Relaxed crystal structures

Sr7ZnIr16O48 (Cm), relaxed in r2SCAN:
{"group": "Cm", "cell": {"a": 10.562, "b": 18.203, "c": 10.394, "beta": 90.43}, "sites": [["Zn", "2a", 0.1136, 0, 0.9661], ["Sr", "2a", 0.5111, 0, -0.0008], ["Sr", "2a", 0.0018, 0, 0.4981], ["Sr", "2a", 0.4991, 0, 0.4974], ["Sr", "4b", 0.2505, 0.2539, 0.0016], ["Sr", "4b", 0.2501, 0.2499, 0.4988], ["Ir", "4b", 0.2474, 0.084, 0.2446], ["Ir", "4b", 0.7521, 0.0831, 0.2497], ["Ir", "4b", -0.001, 0.1679, 0.2483], ["Ir", "4b", 0.4994, 0.1646, 0.2495], ["Ir", "4b", 0.2548, 0.084, 0.75], ["Ir", "4b", 0.749, 0.0827, 0.7529], ["Ir", "4b", 0.0008, 0.1627, 0.7531], ["Ir", "4b", 0.5019, 0.1706, 0.7506], ["O", "2a", 0.1776, 0, 0.1389], ["O", "2a", 0.6958, 0, 0.1477], ["O", "4b", 0.4378, 0.2485, 0.1491], ["O", "4b", 0.4048, 0.093, 0.1467], ["O", "4b", 0.9, 0.1001, 0.1483], ["O", "4b", 0.1554, 0.1584, 0.1478], ["O", "4b", 0.6513, 0.1529, 0.1476], ["O", "2a", 0.191, 0, 0.6506], ["O", "2a", 0.686, 0, 0.6515], ["O", "4b", 0.4384, 0.2553, 0.6505], ["O", "4b", 0.4104, 0.0948, 0.6522], ["O", "4b", 0.9051, 0.0895, 0.6548], ["O", "4b", 0.1568, 0.155, 0.6501], ["O", "4b", 0.6562, 0.1577, 0.6516], ["O", "2a", 0.3116, 0, 0.3431], ["O", "2a", 0.8082, 0, 0.354], ["O", "4b", 0.0598, 0.2524, 0.3511], ["O", "4b", 0.0925, 0.0942, 0.3462], ["O", "4b", 0.5975, 0.0942, 0.3513], ["O", "4b", 0.3419, 0.1534, 0.3494], ["O", "4b", 0.848, 0.1548, 0.3528], ["O", "2a", 0.3137, 0, 0.8595], ["O", "2a", 0.7991, 0, 0.8565], ["O", "4b", 0.0646, 0.2468, 0.8514], ["O", "4b", 0.0983, 0.0872, 0.8562], ["O", "4b", 0.5962, 0.0976, 0.8528], ["O", "4b", 0.3441, 0.1601, 0.8481], ["O", "4b", 0.8457, 0.1548, 0.8521]]}

Sr7ZnIr16O48 (P31m), relaxed in r2SCAN:
{"group": "P31m", "cell": {"a": 10.535, "c": 10.455}, "sites": [["Zn", "1a", 0, 0, 0.1192], ["Sr", "1a", 0, 0, 0.5053], ["Sr", "3c", 0.4978, 0, 0.0011], ["Sr", "3c", 0.4985, 0, 0.5], ["Ir", "2b", "1/3", "2/3", 0.2507], ["Ir", "6d", 0.1673, 0.3334, 0.2495], ["Ir", "2b", "1/3", "2/3", 0.7502], ["Ir", "6d", 0.1667, 0.3331, 0.7512], ["O", "3c", 0.1801, 0, 0.1429], ["O", "3c", 0.6817, 0, 0.1529], ["O", "6d", 0.1882, 0.4988, 0.15], ["O", "3c", 0.193, 0, 0.6492], ["O", "3c", 0.6893, 0, 0.6488], ["O", "6d", 0.1886, 0.4996, 0.6501], ["O", "3c", 0.8212, 0, 0.3444], ["O", "3c", 0.3109, 0, 0.3481], ["O", "6d", 0.8124, 0.5008, 0.3511], ["O", "3c", 0.8043, 0, 0.848], ["O", "3c", 0.3122, 0, 0.8494], ["O", "6d", 0.8127, 0.499, 0.8495]]}

LiSr7Ir16O48 (P31m), relaxed in r2SCAN:
{"group": "P31m", "cell": {"a": 10.52, "c": 10.478}, "sites": [["Li", "1a", 0, 0, 0.0811], ["Sr", "1a", 0, 0, 0.5025], ["Sr", "3c", 0.4998, 0, 0.0009], ["Sr", "3c", 0.5015, 0, 0.4998], ["Ir", "2b", "1/3", "2/3", 0.2488], ["Ir", "6d", 0.166, 0.3317, 0.2498], ["Ir", "2b", "1/3", "2/3", 0.75], ["Ir", "6d", 0.1665, 0.3329, 0.7517], ["O", "3c", 0.1785, 0, 0.1533], ["O", "3c", 0.6848, 0, 0.1525], ["O", "6d", 0.1872, 0.4987, 0.1489], ["O", "3c", 0.1923, 0, 0.6502], ["O", "3c", 0.6892, 0, 0.65], ["O", "6d", 0.1879, 0.4993, 0.6505], ["O", "3c", 0.8136, 0, 0.3524], ["O", "3c", 0.3144, 0, 0.3484], ["O", "6d", 0.812, 0.4998, 0.3494], ["O", "3c", 0.8047, 0, 0.849], ["O", "3c", 0.3124, 0, 0.8504], ["O", "6d", 0.8124, 0.499, 0.8496]]}

Sr7CuIr16O48 (P31m), relaxed in r2SCAN:
{"group": "P31m", "cell": {"a": 10.52, "c": 10.494}, "sites": [["Cu", "1a", 0, 0, 0.1147], ["Sr", "1a", 0, 0, 0.504], ["Sr", "3c", 0.4999, 0, 0.0005], ["Sr", "3c", 0.5004, 0, 0.5004], ["Ir", "2b", "1/3", "2/3", 0.2492], ["Ir", "6d", 0.1669, 0.3328, 0.2502], ["Ir", "2b", "1/3", "2/3", 0.7498], ["Ir", "6d", 0.1666, 0.333, 0.7515], ["O", "3c", 0.1785, 0, 0.1495], ["O", "3c", 0.6835, 0, 0.1529], ["O", "6d", 0.186, 0.4994, 0.1498], ["O", "3c", 0.1925, 0, 0.6502], ["O", "3c", 0.6894, 0, 0.6496], ["O", "6d", 0.1882, 0.4993, 0.6502], ["O", "3c", 0.8172, 0, 0.3495], ["O", "3c", 0.3142, 0, 0.348], ["O", "6d", 0.8131, 0.5002, 0.3495], ["O", "3c", 0.8038, 0, 0.8485], ["O", "3c", 0.3126, 0, 0.8498], ["O", "6d", 0.8125, 0.4988, 0.8492]]}

Sr7CuIr16O48 (C2), relaxed in r2SCAN:
{"group": "C2", "cell": {"a": 10.337, "b": 18.446, "c": 10.506, "beta": 89.5}, "sites": [["Cu", "2a", 0, 0.0552, 0], ["Sr", "2a", 0, 0.5, 0], ["Sr", "4c", 0.2524, 0.2518, -0.0001], ["Sr", "2b", 0, 0.0012, 0.5], ["Sr", "2b", 0, 0.5001, 0.5], ["Sr", "4c", 0.2478, 0.2492, 0.501], ["Ir", "4c", 0.2509, 0.0831, 0.2477], ["Ir", "4c", 0.2461, 0.9199, 0.2457], ["Ir", "4c", 0.7515, 0.0804, 0.2464], ["Ir", "4c", 0.7488, 0.9169, 0.2487], ["Ir", "4c", 0.0008, 0.1678, 0.2485], ["Ir", "4c", -0.0015, 0.8326, 0.2481], ["Ir", "4c", 0.5028, 0.1679, 0.2492], ["Ir", "4c", 0.496, 0.8321, 0.249], ["O", "4c", 0.1894, 0.003, 0.1446], ["O", "4c", 0.6859, -0.0016, 0.1489], ["O", "4c", 0.4405, 0.2495, 0.1477], ["O", "4c", 0.9367, 0.2498, 0.1472], ["O", "4c", 0.4102, 0.0925, 0.1509], ["O", "4c", 0.4054, 0.9081, 0.1498], ["O", "4c", 0.9136, 0.0889, 0.1461], ["O", "4c", 0.9037, 0.9057, 0.1514], ["O", "4c", 0.1597, 0.1591, 0.15], ["O", "4c", 0.1553, 0.8434, 0.15], ["O", "4c", 0.6599, 0.1569, 0.1489], ["O", "4c", 0.6541, 0.8416, 0.1516], ["O", "4c", 0.3106, 0.0007, 0.3491], ["O", "4c", 0.8114, -0.0012, 0.35], ["O", "4c", 0.0566, 0.25, 0.3515], ["O", "4c", 0.5636, 0.2505, 0.3498], ["O", "4c", 0.0941, 0.0932, 0.3483], ["O", "4c", 0.0897, 0.9093, 0.3458], ["O", "4c", 0.5958, 0.092, 0.347], ["O", "4c", 0.5902, 0.9071, 0.3482], ["O", "4c", 0.3449, 0.158, 0.3483], ["O", "4c", 0.3378, 0.8437, 0.3458], ["O", "4c", 0.8428, 0.1563, 0.3447], ["O", "4c", 0.8407, 0.8409, 0.3477]]}

LiSr7Ir16O48 (Cm), relaxed in r2SCAN:
{"group": "Cm", "cell": {"a": 10.566, "b": 18.23, "c": 10.401, "beta": 90.18}, "sites": [["Li", "2a", 0.1201, 0, 0.9659], ["Sr", "2a", 0.5019, 0, -0.0032], ["Sr", "2a", 0.0048, 0, 0.5], ["Sr", "2a", 0.4967, 0, 0.5], ["Sr", "4b", 0.2505, 0.2505, -0.0013], ["Sr", "4b", 0.25, 0.2494, 0.5014], ["Ir", "4b", 0.2495, 0.0835, 0.2464], ["Ir", "4b", 0.7513, 0.0832, 0.2496], ["Ir", "4b", -0.0005, 0.1671, 0.2483], ["Ir", "4b", 0.5001, 0.1658, 0.2501], ["Ir", "4b", 0.2518, 0.0838, 0.7498], ["Ir", "4b", 0.7498, 0.0832, 0.7514], ["Ir", "4b", 0.0006, 0.1643, 0.7515], ["Ir", "4b", 0.5011, 0.1683, 0.7499], ["O", "2a", 0.1928, 0, 0.1442], ["O", "2a", 0.684, 0, 0.1522], ["O", "4b", 0.4382, 0.2485, 0.1493], ["O", "4b", 0.4059, 0.0939, 0.1483], ["O", "4b", 0.9006, 0.099, 0.1506], ["O", "4b", 0.1532, 0.1555, 0.1472], ["O", "4b", 0.6566, 0.157, 0.1517], ["O", "2a", 0.1968, 0, 0.6474], ["O", "2a", 0.6809, 0, 0.6521], ["O", "4b", 0.4384, 0.252, 0.6504], ["O", "4b", 0.407, 0.0957, 0.6503], ["O", "4b", 0.9052, 0.0923, 0.6513], ["O", "4b", 0.1551, 0.1545, 0.6479], ["O", "4b", 0.6569, 0.1559, 0.6492], ["O", "2a", 0.3072, 0, 0.3486], ["O", "2a", 0.8118, 0, 0.3504], ["O", "4b", 0.0614, 0.2498, 0.3501], ["O", "4b", 0.0961, 0.0959, 0.3481], ["O", "4b", 0.5949, 0.0933, 0.3505], ["O", "4b", 0.3443, 0.1547, 0.3491], ["O", "4b", 0.8453, 0.1565, 0.351], ["O", "2a", 0.3046, 0, 0.8578], ["O", "2a", 0.7994, 0, 0.8513], ["O", "4b", 0.0647, 0.2482, 0.8493], ["O", "4b", 0.0988, 0.0936, 0.8506], ["O", "4b", 0.5925, 0.0953, 0.851], ["O", "4b", 0.3453, 0.1572, 0.8498], ["O", "4b", 0.8431, 0.1565, 0.8494]]}

LiSr7Ir16O48 (Cm), relaxed in r2SCAN:
{"group": "Cm", "cell": {"a": 10.405, "b": 18.221, "c": 11.781, "beta": 116.29}, "sites": [["Li", "2a", 0.0278, 0, 0.1078], ["Sr", "2a", 0.2505, 0, 0.5022], ["Sr", "2a", 0.4975, 0, -0.0021], ["Sr", "2a", 0.7484, 0, 0.4995], ["Sr", "4b", 0.1234, 0.2502, 0.2471], ["Sr", "4b", 0.8774, 0.2515, 0.7539], ["Ir", "4b", 0.3731, 0.0834, 0.2521], ["Ir", "4b", 0.1214, 0.0835, 0.7492], ["Ir", "4b", 0.249, 0.1647, 0.0003], ["Ir", "4b", 0.5, 0.1669, 0.5014], ["Ir", "4b", 0.8765, 0.0832, 0.2486], ["Ir", "4b", 0.627, 0.083, 0.7511], ["Ir", "4b", 0.7537, 0.1672, -0.0001], ["Ir", "4b", -0.0008, 0.1667, 0.499], ["O", "2a", 0.2403, 0, 0.1882], ["O", "2a", 0.991, 0, 0.6811], ["O", "4b", 0.3672, 0.2509, 0.434], ["O", "4b", 0.1213, 0.2505, 0.9425], ["O", "4b", 0.3515, 0.0943, 0.4093], ["O", "4b", 0.0999, 0.0981, 0.9018], ["O", "4b", 0.2251, 0.1542, 0.1548], ["O", "4b", 0.9772, 0.1574, 0.6565], ["O", "2a", 0.7462, 0, 0.1932], ["O", "2a", 0.495, 0, 0.6937], ["O", "4b", 0.8538, 0.0946, 0.4037], ["O", "4b", 0.6052, 0.0946, 0.9065], ["O", "4b", 0.7298, 0.1566, 0.1536], ["O", "4b", 0.4776, 0.1559, 0.6567], ["O", "2a", 0.5042, 0, 0.3195], ["O", "2a", 0.2528, 0, 0.8108], ["O", "4b", 0.3815, 0.2483, 0.0577], ["O", "4b", 0.1319, 0.2506, 0.5662], ["O", "4b", 0.3984, 0.0943, 0.0967], ["O", "4b", 0.1455, 0.0938, 0.5925], ["O", "4b", 0.5189, 0.1571, 0.3421], ["O", "4b", 0.2736, 0.1528, 0.8455], ["O", "2a", 0.01, 0, 0.3005], ["O", "2a", 0.7511, 0, 0.8018], ["O", "4b", 0.9013, 0.0948, 0.0963], ["O", "4b", 0.6469, 0.0947, 0.5937], ["O", "4b", 0.0237, 0.1566, 0.3447], ["O", "4b", 0.7722, 0.1568, 0.8443]]}

SrIr2O6 (P-31m), relaxed in HSE06:
{"group": "P-31m", "cell": {"a": 5.222, "c": 5.345}, "sites": [["Sr", "1a", 0, 0, 0], ["Ir", "2d", "1/3", "2/3", 0.5], ["O", "6k", 0.37, 0, 0.305]]}
